Crystal record: CsZn4Sb2As (P4/mmm)

This crystal was derived from CsZn4P2As (P4/mmm; itself a constructed crystal) by replacing P by Sb.

How was it computed?
The geometry is from PBEsol (VASP, 520 eV cutoff) under symmetry constraints. Single-point runs followed with the hybrid HSE06 (VASP). Values from the machine-learned potential PET-OMat-S follow a separate relaxation.

Computing times, on virtual CPUs of a shared Intel Xeon server
Method | k-points | One run
PBEsol (VASP) | 9×9×4 | 2.8 min on 1 CPU
MS0 (VASP) | 9×9×4 | 2.7 min on 8 CPUs
HSE06 (VASP) | 8×8×4 | 24 min on 16 CPUs
PET-OMat-S | n/a | under 1 s on 1 CPU
One run is the wall time to compute the 8-atom cell from scratch, at fixed geometry with those k-points, plus any analysis of its bands, orbitals and charges, which differs between methods. HSE06 (VASP) takes its exact exchange from every second k-point along each axis.

HSE06 tends to make a metal's bands too wide and its moments too large, so a GGA is often nearer to measurement. The density of states is a broadened average over interpolated bands, and can be 20% or more from the value at the Fermi level itself.

Where are the atoms?
The crystal is tetragonal (P4/mmm). Its primitive cell in JSON:
{"lattice_angstrom": [[4.3339, 0.0, 0.0], [0.0, 4.3339, 0.0], [0.0, 0.0, 10.8729]], "species": ["Sb", "Sb", "Zn", "Zn", "Zn", "Zn", "As", "Cs"], "fractional": [[0.5, 0.5, 0.2172], [0.5, 0.5, 0.7828], [0.0, 0.5, 0.3586], [0.0, 0.5, 0.6414], [0.5, 0.0, 0.3586], [0.5, 0.0, 0.6414], [0.0, 0.0, 0.5], [0.0, 0.0, 0.0]]}

What does the calculation predict?
Formation energy (eV/atom): PBEsol gives −0.171, PET-OMat-S gives −0.214
Volume per atom (Å³): PBEsol gives 25.53, PET-OMat-S gives 27.57
Bulk modulus (GPa): PBEsol gives 31, PET-OMat-S gives 25
Density of states at E_F (states/eV per atom): PBEsol gives 0.15, HSE06 gives 0.08
Shear modulus (GPa): PBEsol gives 13, PET-OMat-S gives 12
Debye temperature from elasticity (K): PBEsol gives 171, PET-OMat-S gives 162

It has no band gap in PBEsol. It has none in HSE06 either.

What is known of its stability?
At 0 K, PET-OMat-S finds no imaginary vibration in a supercell of 32 atoms.